Relaxed surfaces of TcRe3C2 (Pmn21)

Miller indices refer to the conventional cell with roughly a = 2.8 Å, b = 4.9 Å, c = 9.8 Å. A slab's termination, or an adsorbate's site, needn't be the most stable one. Unless it was free, the lattice is the bulk crystal's, which may come from another functional.

A (010) slab with C2Re2Tc2 beyond the crystal's formula (10 C, 14 Re and 6 Tc atoms), relaxed in r2SCAN:
30
Lattice="2.8417 0 0 0 9.8265 0 0 0 25.1883" pbc="T T F"
Re 1.421 1.052 7.386
Tc 1.421 3.84 7.372
C 1.421 7.345 7.46
C 0 2.454 7.994
Re 0 6.017 8.081
Tc 0 8.734 8.064
Re 0 1.065 9.697
Re 0 3.839 9.695
C 0 7.367 9.761
C 1.421 2.457 10.539
Re 1.421 5.97 10.548
Re 1.421 8.76 10.546
Re 1.421 1.07 12.19
Tc 1.421 3.846 12.195
C 1.421 7.368 12.189
C 0 2.454 12.999
Re 0 5.983 12.998
Tc 0 8.76 12.994
Re 0 1.057 14.64
Re 0 3.847 14.643
C 0 7.37 14.65
C 1.421 2.454 15.427
Re 1.421 5.978 15.491
Re 1.421 8.752 15.494
Re 1.421 1.104 17.107
Tc 1.421 3.821 17.125
C 1.421 7.367 17.195
C 0 2.432 17.728
Re 0 5.966 17.802
Tc 0 8.753 17.816

A (010) slab with ReTc3 beyond the crystal's formula (18 C, 28 Re and 12 Tc atoms), relaxed in r2SCAN:
58
Lattice="5.6833 0 0 0 9.8265 0 0 0 25.1883" pbc="T T F"
Re 4.263 0.992 7.423
Re 1.42 1.07 7.399
Tc 1.419 3.839 7.384
Tc 4.263 3.895 7.392
C 1.42 7.334 7.44
C 2.858 2.454 7.987
C 5.666 2.454 7.99
Re 0.011 5.977 8.116
Re 2.828 5.978 8.116
Tc 0.035 8.756 8.089
Tc 2.805 8.753 8.089
Re 0.006 1.076 9.707
Re 2.835 1.075 9.708
Re 0.004 3.839 9.705
Re 2.836 3.839 9.706
C 2.854 7.369 9.72
C 5.67 7.368 9.72
C 4.262 2.456 10.548
Re 1.422 5.971 10.546
Re 4.261 5.974 10.537
Re 1.421 8.758 10.538
Re 4.261 8.757 10.528
C 1.42 2.458 10.551
Re 1.421 1.07 12.199
Re 4.261 1.07 12.197
Tc 1.421 3.846 12.205
Tc 4.261 3.845 12.203
C 1.422 7.368 12.173
C 4.261 7.37 12.178
C 2.843 2.456 13.011
C 5.682 2.454 13.015
Re 0 5.984 12.99
Re 2.843 5.983 12.992
Tc 0 8.759 12.983
Tc 2.843 8.759 12.985
Re 5.682 1.057 14.643
C 0 7.371 14.637
C 2.842 7.369 14.64
Re 2.843 1.061 14.651
Re 2.843 3.843 14.66
Re 5.683 3.845 14.65
C 1.434 2.455 15.468
C 4.25 2.455 15.468
Re 1.415 5.989 15.482
Re 4.269 5.989 15.481
Re 1.416 8.752 15.483
Re 4.268 8.752 15.482
Re 1.41 1.063 17.072
Re 4.276 1.065 17.072
Tc 1.386 3.843 17.099
Tc 4.299 3.84 17.099
C 1.438 7.367 17.198
C 4.246 7.367 17.202
C 0.001 2.421 17.748
Re 2.842 5.905 17.765
Re 0.001 5.983 17.79
Tc 0.002 8.752 17.804
Tc 2.841 8.808 17.796

A (010) slab with Re2Tc2 beyond the crystal's formula (8 C, 14 Re and 6 Tc atoms), relaxed in r2SCAN:
28
Lattice="2.8417 0 0 0 9.8265 0 0 0 25.1883" pbc="T T F"
Re 1.421 1.213 7.309
Tc 1.421 3.98 7.524
Tc 0 8.901 8.031
C 0 2.515 8.064
C 1.421 7.503 8.132
Re 0 6.085 8.402
Re 0 1.025 9.689
Re 0 3.76 9.808
Re 1.421 8.701 10.438
C 1.421 2.373 10.602
Re 1.421 5.796 10.641
C 1.421 7.281 12.068
Re 1.421 0.969 12.16
Tc 1.421 3.729 12.295
Tc 0 8.642 12.893
Re 0 5.882 13.028
C 0 2.368 13.12
Re 0 0.883 14.548
C 0 7.287 14.586
Re 0 3.788 14.75
Re 1.421 8.673 15.38
Re 1.421 5.938 15.5
Re 1.421 1.172 16.786
C 0 2.589 17.057
C 1.421 7.428 17.124
Tc 1.421 3.987 17.158
Tc 0 8.894 17.664
Re 0 6.127 17.879

A (010) slab with ReTc3 beyond the crystal's formula (18 C, 28 Re and 12 Tc atoms), relaxed in r2SCAN:
58
Lattice="2.8417 0 0 0 19.6531 0 0 0 25.1883" pbc="T T F"
Re 1.421 1.073 7.397
Tc 1.421 3.927 7.385
Re 1.421 10.793 7.399
Tc 1.421 13.646 7.368
C 1.421 17.174 7.456
C 0 12.244 7.945
C 0 2.481 7.957
Tc 0 8.748 8.125
Re 0 15.838 8.068
Tc 0 18.563 8.058
Re 0 5.974 8.167
Re 0 1.085 9.698
Re 0 3.857 9.701
C 0 7.364 9.72
Re 0 10.879 9.688
Re 0 13.656 9.677
C 0 17.199 9.753
C 1.421 2.459 10.546
C 1.421 12.282 10.524
Re 1.421 15.796 10.533
Re 1.421 18.595 10.542
Re 1.421 5.977 10.573
Re 1.421 8.747 10.552
Re 1.421 1.073 12.195
Tc 1.421 3.847 12.211
C 1.421 7.373 12.194
Re 1.421 10.896 12.182
Tc 1.421 13.671 12.179
C 1.421 17.191 12.179
C 0 2.461 13.01
Re 0 5.985 13.017
Tc 0 8.758 12.999
C 0 12.277 12.993
Re 0 15.81 12.982
Tc 0 18.586 12.987
Re 0 1.051 14.643
Re 0 10.896 14.628
Re 0 13.667 14.622
C 0 17.195 14.641
Re 0 3.849 14.66
C 0 7.372 14.665
C 1.421 2.455 15.434
Re 1.421 5.997 15.511
Re 1.421 8.773 15.508
C 1.421 12.282 15.467
Re 1.421 15.795 15.48
Re 1.421 18.567 15.491
Re 1.421 10.9 17.03
Re 1.421 1.089 17.11
Tc 1.421 3.814 17.139
Tc 1.421 13.672 17.054
C 1.421 17.161 17.217
C 1.421 7.393 17.258
C 0 2.422 17.732
Re 0 5.982 17.806
Tc 0 8.845 17.813
Re 0 15.712 17.775
Tc 0 18.556 17.808

A (010) slab with Re4Tc4 beyond the crystal's formula (16 C, 28 Re and 12 Tc atoms), relaxed in r2SCAN:
56
Lattice="5.6833 0 0 0 9.8265 0 0 0 25.1883" pbc="T T F"
Re 1.444 1.038 7.449
Re 4.271 1.005 7.444
Tc 1.435 3.867 7.433
Tc 4.27 3.894 7.42
C 1.489 7.344 7.573
C 2.863 2.459 8.019
C 5.681 2.45 7.998
Tc 0.026 8.753 8.136
Tc 2.796 8.753 8.134
Re 0.007 5.986 8.165
Re 2.825 5.983 8.193
Re 0.001 1.068 9.736
Re 2.843 1.09 9.731
Re 0.003 3.845 9.733
Re 2.839 3.819 9.734
C 5.661 7.372 9.772
Re 1.429 5.944 10.538
Re 4.252 5.955 10.536
Re 1.436 8.784 10.532
Re 4.24 8.773 10.527
C 1.417 2.455 10.581
C 4.269 2.456 10.575
C 1.436 7.368 12.121
C 4.248 7.371 12.135
Re 1.417 1.072 12.209
Re 4.267 1.07 12.213
Tc 1.417 3.838 12.215
Tc 4.266 3.84 12.219
Re 0.003 5.985 12.979
Re 2.837 5.983 12.975
Tc 0.004 8.752 12.973
Tc 2.839 8.753 12.969
C 2.857 2.458 13.053
C 5.669 2.455 13.068
Re 5.675 1.03 14.65
C 0.004 7.368 14.607
C 2.835 7.369 14.613
Re 2.852 1.042 14.653
Re 2.864 3.859 14.662
Re 5.668 3.871 14.656
C 1.444 2.458 15.416
Re 1.42 5.981 15.453
Re 4.261 6.003 15.458
Re 4.265 8.732 15.454
Re 1.418 8.759 15.455
Re 1.414 1.073 17.023
Re 4.279 1.07 16.995
Tc 1.395 3.84 17.052
Tc 4.308 3.84 17.055
C 1.423 7.364 17.191
C 4.241 7.372 17.17
C 5.616 2.43 17.615
Re 2.833 5.918 17.745
Re 5.66 5.951 17.739
Tc 2.834 8.807 17.768
Tc 5.669 8.78 17.755

A (010) slab with Tc2 beyond the crystal's formula (16 C, 24 Re and 10 Tc atoms), relaxed in r2SCAN:
50
Lattice="2.8417 0 0 0 19.6531 0 0 0 25.1883" pbc="T T F"
Tc 1.421 13.641 7.418
Re 1.421 10.778 7.488
C 1.421 17.218 7.505
C 0 12.23 7.975
Re 0 15.774 8.084
Tc 0 18.49 8.123
Tc 0 8.78 8.233
Re 0 1.003 9.7
Re 0 13.652 9.725
Re 0 3.865 9.798
C 0 7.438 9.769
Re 0 10.876 9.771
C 0 17.218 9.763
C 1.421 2.436 10.302
Re 1.421 6.016 10.507
Re 1.421 15.793 10.536
Re 1.421 8.768 10.637
C 1.421 12.277 10.587
Re 1.421 18.585 10.562
Re 1.421 1.072 12.116
Tc 1.421 3.84 12.09
C 1.421 7.37 12.23
Tc 1.421 13.686 12.206
C 1.421 17.196 12.191
Re 1.421 10.908 12.286
C 0 2.441 12.919
Re 0 5.984 12.974
C 0 12.29 13.046
Re 0 15.82 12.995
Tc 0 18.593 12.978
Tc 0 8.761 13.107
Re 0 3.85 14.549
Re 0 1.062 14.613
Re 0 13.682 14.63
C 0 17.201 14.644
Re 0 10.931 14.736
C 0 7.347 14.84
C 1.421 2.496 15.359
Re 1.421 5.911 15.418
Re 1.421 8.755 15.386
C 1.421 12.344 15.511
Re 1.421 15.808 15.477
Re 1.421 18.587 15.471
Tc 1.421 3.78 16.989
Tc 1.421 13.723 17.034
Re 1.421 1.074 17.058
C 1.421 17.178 17.256
C 0 2.516 17.622
Re 0 15.728 17.762
Tc 0 18.604 17.774

A (010) slab with C4Re2Tc4 beyond the crystal's formula (20 C, 26 Re and 12 Tc atoms), relaxed in r2SCAN:
58
Lattice="2.8417 0 0 0 19.6531 0 0 0 25.1883" pbc="T T F"
Re 1.421 1.041 7.373
Tc 1.421 3.87 7.37
Tc 1.421 13.57 7.397
C 1.421 7.424 7.501
C 1.421 17.124 7.46
C 0 2.444 7.965
Re 0 5.979 8.072
Tc 0 8.684 8.133
C 0 12.296 8.126
Re 0 15.826 8.103
Tc 0 18.557 8.064
Re 0 1.068 9.683
Re 0 3.849 9.688
Re 0 10.893 9.703
Re 0 13.667 9.724
C 0 7.421 9.759
C 0 17.178 9.76
C 1.421 2.459 10.526
Re 1.421 5.987 10.532
C 1.421 12.272 10.544
Re 1.421 18.592 10.534
Re 1.421 8.787 10.577
Re 1.421 15.799 10.558
Re 1.421 1.075 12.174
Tc 1.421 3.855 12.186
C 1.421 7.371 12.195
Re 1.421 10.902 12.186
Tc 1.421 13.669 12.203
C 1.421 17.204 12.19
C 0 2.46 12.986
Re 0 5.987 12.996
Tc 0 8.76 13.006
C 0 12.286 13.003
Re 0 15.816 13.019
Tc 0 18.59 12.98
Re 0 1.062 14.621
Re 0 3.852 14.636
Re 0 13.699 14.627
C 0 7.367 14.655
Re 0 10.897 14.665
C 0 17.188 14.651
C 1.421 2.445 15.417
C 1.421 12.327 15.441
Re 1.421 5.978 15.493
Re 1.421 8.758 15.502
Re 1.421 15.807 15.497
Re 1.421 18.583 15.46
Re 1.421 1.09 17.078
Tc 1.421 3.82 17.115
Re 1.421 10.887 17.119
Tc 1.421 13.593 17.067
C 1.421 17.22 17.066
C 1.421 7.356 17.213
C 0 2.386 17.722
C 0 12.33 17.695
Re 0 5.95 17.806
Tc 0 8.773 17.82
Tc 0 18.493 17.792

A (010) slab with Re8Tc4 beyond the crystal's formula (16 C, 32 Re and 12 Tc atoms), relaxed in r2SCAN:
60
Lattice="2.8417 0 0 0 19.6531 0 0 0 30.1097" pbc="T T F"
Re 0 9.384 8.161
Re 1.421 7.329 8.876
Re 1.421 10.991 9.729
Tc 1.421 4.001 9.82
Tc 1.421 13.851 9.821
Re 1.421 1.122 9.864
C 0 2.556 10.443
C 0 12.421 10.407
Re 0 6.032 10.585
Tc 0 8.875 10.559
Re 0 15.906 10.625
Tc 0 18.702 10.603
Re 0 13.802 12.144
Re 0 1.154 12.161
Re 0 3.916 12.176
C 0 7.462 12.177
Re 0 11.021 12.155
C 0 17.303 12.174
C 1.421 2.546 13.01
Re 1.421 6.068 13.017
Re 1.421 8.864 13.002
C 1.421 12.392 12.982
Re 1.421 15.911 13.031
Re 1.421 18.683 13.021
C 1.421 7.461 14.641
Re 1.421 11.003 14.632
Re 1.421 1.17 14.663
Tc 1.421 3.942 14.662
Tc 1.421 13.777 14.659
C 1.421 17.303 14.661
Tc 0 8.86 15.438
C 0 2.548 15.478
Re 0 6.081 15.454
C 0 12.387 15.453
Re 0 15.917 15.485
Tc 0 18.686 15.476
Re 0 1.171 17.111
Re 0 3.946 17.108
C 0 7.461 17.098
Re 0 10.981 17.076
Re 0 13.775 17.104
C 0 17.302 17.143
Re 1.421 8.834 17.925
C 1.421 12.375 17.922
C 1.421 2.566 17.964
Re 1.421 6.073 17.956
Re 1.421 15.93 17.96
Re 1.421 18.713 17.986
Re 1.421 1.166 19.51
Tc 1.421 3.973 19.529
Re 1.421 10.945 19.511
Tc 1.421 13.781 19.547
C 1.421 7.479 19.667
C 1.421 17.327 19.719
Re 0 6.048 20.252
Tc 0 8.924 20.286
Tc 0 18.755 20.305
Re 0 15.894 20.386
Re 0 12.233 21.225
Re 1.421 14.284 21.95

A (010) slab with C2Re2Tc2 beyond the crystal's formula (18 C, 26 Re and 10 Tc atoms), relaxed in r2SCAN:
54
Lattice="2.8417 0 0 0 19.6531 0 0 0 25.1883" pbc="T T F"
Re 1.421 1.031 7.388
Tc 1.421 3.867 7.38
C 1.421 7.43 7.513
C 1.421 17.099 7.521
C 0 2.446 7.976
Re 0 5.983 8.081
Tc 0 8.698 8.137
Tc 0 18.59 8.081
Re 0 15.864 8.174
Re 0 1.063 9.7
Re 0 3.841 9.695
Re 0 10.846 9.729
Re 0 13.709 9.732
C 0 7.411 9.769
C 0 17.147 9.791
C 1.421 12.273 10.336
C 1.421 2.459 10.536
Re 1.421 5.977 10.538
Re 1.421 8.765 10.58
Re 1.421 15.795 10.607
Re 1.421 18.583 10.551
Re 1.421 10.899 12.142
Re 1.421 1.071 12.184
Tc 1.421 3.849 12.192
C 1.421 7.36 12.201
Tc 1.421 13.67 12.153
C 1.421 17.205 12.24
C 0 12.27 12.948
C 0 2.465 12.988
Re 0 5.981 13.004
Tc 0 8.76 12.996
Re 0 15.815 13.044
Tc 0 18.584 13.039
Re 0 1.051 14.601
Re 0 10.889 14.633
Re 0 13.674 14.591
Re 0 3.842 14.653
C 0 7.365 14.652
C 0 17.189 14.851
C 1.421 2.408 15.421
C 1.421 12.323 15.395
Re 1.421 5.978 15.491
Re 1.421 8.757 15.489
Re 1.421 15.754 15.453
Re 1.421 18.618 15.465
Re 1.421 1.123 17.036
Tc 1.421 13.61 17.03
Tc 1.421 3.855 17.13
Re 1.421 10.898 17.084
C 1.421 7.367 17.213
C 0 2.356 17.69
C 0 12.339 17.652
Re 0 5.95 17.802
Tc 0 8.786 17.806

A (010) slab with C2Re4 beyond the crystal's formula (10 C, 16 Re and 4 Tc atoms), relaxed in r2SCAN:
30
Lattice="2.8417 0 0 0 9.8265 0 0 0 25.1922" pbc="T T F"
Re 0 1.049 7.392
Re 0 3.859 7.383
C 0 7.364 7.457
C 1.421 2.458 7.926
Re 1.421 6 8.08
Re 1.421 8.73 8.077
Re 1.421 1.074 9.699
Tc 1.421 3.836 9.699
C 1.421 7.363 9.766
C 0 2.448 10.541
Re 0 5.982 10.546
Tc 0 8.756 10.542
Re 0 1.052 12.19
Re 0 3.844 12.186
C 0 7.362 12.197
C 1.421 2.449 12.995
Re 1.421 5.966 13.002
Re 1.421 8.757 13.006
Re 1.421 1.069 14.646
Tc 1.421 3.843 14.651
C 1.421 7.361 14.651
C 0 2.45 15.426
Re 0 5.987 15.493
Tc 0 8.749 15.493
Re 0 1.086 17.112
Re 0 3.816 17.115
C 0 7.371 17.266
C 1.421 2.451 17.735
Re 1.421 5.963 17.8
Re 1.421 8.773 17.809

A (010) slab with C2Re8 beyond the crystal's formula (18 C, 32 Re and 8 Tc atoms), relaxed in r2SCAN:
58
Lattice="5.6833 0 0 0 9.8265 0 0 0 25.1922" pbc="T T F"
Re 0 0.998 7.421
Re 2.844 1.05 7.408
Re 2.844 3.858 7.394
Re 5.683 3.909 7.409
C 2.842 7.364 7.448
C 1.41 2.457 7.916
C 4.274 2.457 7.925
Re 1.442 5.969 8.11
Re 4.242 5.967 8.11
Re 1.44 8.754 8.105
Re 4.244 8.755 8.105
Re 1.427 1.08 9.712
Re 4.258 1.08 9.712
Tc 1.428 3.832 9.711
Tc 4.256 3.831 9.712
C 1.41 7.365 9.723
C 4.274 7.365 9.723
Re 0.002 5.985 10.529
Re 2.841 5.984 10.544
Tc 0.001 8.754 10.525
Tc 2.841 8.757 10.54
C 2.842 2.45 10.556
C 0.001 2.45 10.55
Re 0.002 1.054 12.197
Re 2.841 1.055 12.2
Re 0.001 3.844 12.192
Re 2.841 3.844 12.195
C 0.001 7.365 12.184
C 2.84 7.364 12.182
C 1.419 2.451 13.008
C 4.264 2.451 13.01
Re 1.419 5.967 12.995
Re 4.263 5.968 12.992
Re 1.419 8.757 13
Re 4.263 8.757 12.997
Re 4.264 1.07 14.648
C 1.42 7.363 14.642
C 4.262 7.363 14.637
Re 1.419 1.072 14.663
Tc 1.419 3.84 14.667
Tc 4.263 3.844 14.652
C 0.011 2.452 15.469
C 2.83 2.451 15.469
Re 2.847 5.993 15.48
Re 5.677 5.993 15.481
Tc 2.848 8.745 15.48
Tc 5.676 8.745 15.481
Re 2.862 1.054 17.082
Re 5.663 1.055 17.082
Re 2.861 3.842 17.087
Re 5.664 3.841 17.088
C 0.011 7.37 17.277
C 2.83 7.37 17.267
C 4.262 2.45 17.744
Re 1.421 5.911 17.771
Re 4.261 5.963 17.784
Re 1.421 8.823 17.783
Re 4.26 8.771 17.799

A (010) slab with Re4 beyond the crystal's formula (8 C, 16 Re and 4 Tc atoms), relaxed in r2SCAN:
28
Lattice="2.8417 0 0 0 9.8265 0 0 0 25.1922" pbc="T T F"
Re 0 1.23 7.309
Re 0 4.024 7.547
C 1.421 2.567 8.001
Re 1.421 8.927 7.998
C 0 7.517 8.086
Re 1.421 6.101 8.422
Re 1.421 1.018 9.682
Tc 1.421 3.741 9.825
Tc 0 8.678 10.42
C 0 2.352 10.602
Re 0 5.785 10.656
Re 0 0.937 12.149
C 0 7.243 12.088
Re 0 3.71 12.295
Re 1.421 8.623 12.897
Re 1.421 5.85 13.044
C 1.421 2.33 13.104
Re 1.421 0.872 14.536
C 1.421 7.265 14.59
Tc 1.421 3.764 14.772
Tc 0 8.654 15.367
Re 0 5.931 15.511
Re 0 1.188 16.77
C 1.421 2.604 17.106
Re 0 4.013 17.194
C 0 7.48 17.191
Re 1.421 8.937 17.645
Re 1.421 6.143 17.883

A (010) slab with C2Re8 beyond the crystal's formula (18 C, 32 Re and 8 Tc atoms), relaxed in r2SCAN:
58
Lattice="5.6833 0 0 0 9.8265 0 0 0 25.1922" pbc="T T F"
Re 0 1.057 7.402
Re 2.844 1.059 7.404
Re 0 3.862 7.397
Re 2.843 3.859 7.4
C 0.043 7.368 7.644
C 2.803 7.368 7.636
C 1.421 2.457 7.988
C 4.265 2.463 7.976
Re 1.423 5.984 8.124
Re 1.423 8.754 8.092
Re 4.263 8.753 8.149
Re 4.263 5.972 8.155
Re 1.421 1.084 9.717
Re 4.264 1.075 9.727
Tc 1.421 3.812 9.716
Tc 4.263 3.834 9.732
C 4.263 7.361 9.825
Re 0.035 5.955 10.547
Re 2.809 5.955 10.549
Tc 0.024 8.779 10.543
Tc 2.82 8.782 10.545
C 2.845 2.445 10.572
C 5.682 2.445 10.566
C 2.824 7.363 12.144
Re 2.846 1.059 12.204
Re 5.682 1.053 12.199
Re 2.845 3.84 12.2
Re 5.682 3.843 12.197
C 0.014 7.359 12.151
C 1.407 2.446 13.041
C 4.28 2.449 13.048
Re 1.422 5.967 12.993
Re 4.259 5.973 12.988
Re 1.422 8.756 12.995
Re 4.259 8.753 12.992
Re 1.386 1.042 14.645
Re 4.295 1.041 14.643
Tc 1.397 3.866 14.649
Tc 4.284 3.868 14.647
C 1.422 7.359 14.626
C 4.259 7.358 14.62
C 2.841 2.448 15.367
Re 0 5.997 15.475
Re 2.84 5.988 15.465
Tc 0 8.725 15.476
Tc 2.841 8.748 15.46
Re 2.841 1.059 17.037
Re 2.841 3.839 17.043
Re 5.682 1.071 17.068
Re 5.681 3.841 17.101
C 0 7.37 17.205
C 2.839 7.376 17.217
C 1.378 2.455 17.548
C 4.302 2.454 17.557
Re 1.42 5.97 17.79
Re 4.261 5.973 17.788
Re 1.421 8.775 17.796
Re 4.261 8.773 17.792
